Relaxed surfaces of CdO (Fm-3m)

Miller indices refer to the conventional cell with roughly a = 4.7 Å. A slab's termination, or an adsorbate's site, needn't be the most stable one. Unless it was free, the lattice is the bulk crystal's, which may come from another functional.

A (100) slab (7 Cd and 7 O atoms), relaxed in r2SCAN:
14
Lattice="3.3276 0 0 0 3.3276 0 0 0 28.4977" pbc="T T F"
Cd 0 0 7.209
O 1.664 1.664 7.191
O 0 0 9.545
Cd 1.664 1.664 9.542
Cd 0 0 11.896
O 1.664 1.664 11.895
O 0 0 14.249
Cd 1.664 1.664 14.249
Cd 0 0 16.602
O 1.664 1.664 16.602
O 0 0 18.952
Cd 1.664 1.664 18.956
Cd 0 0 21.288
O 1.664 1.664 21.307
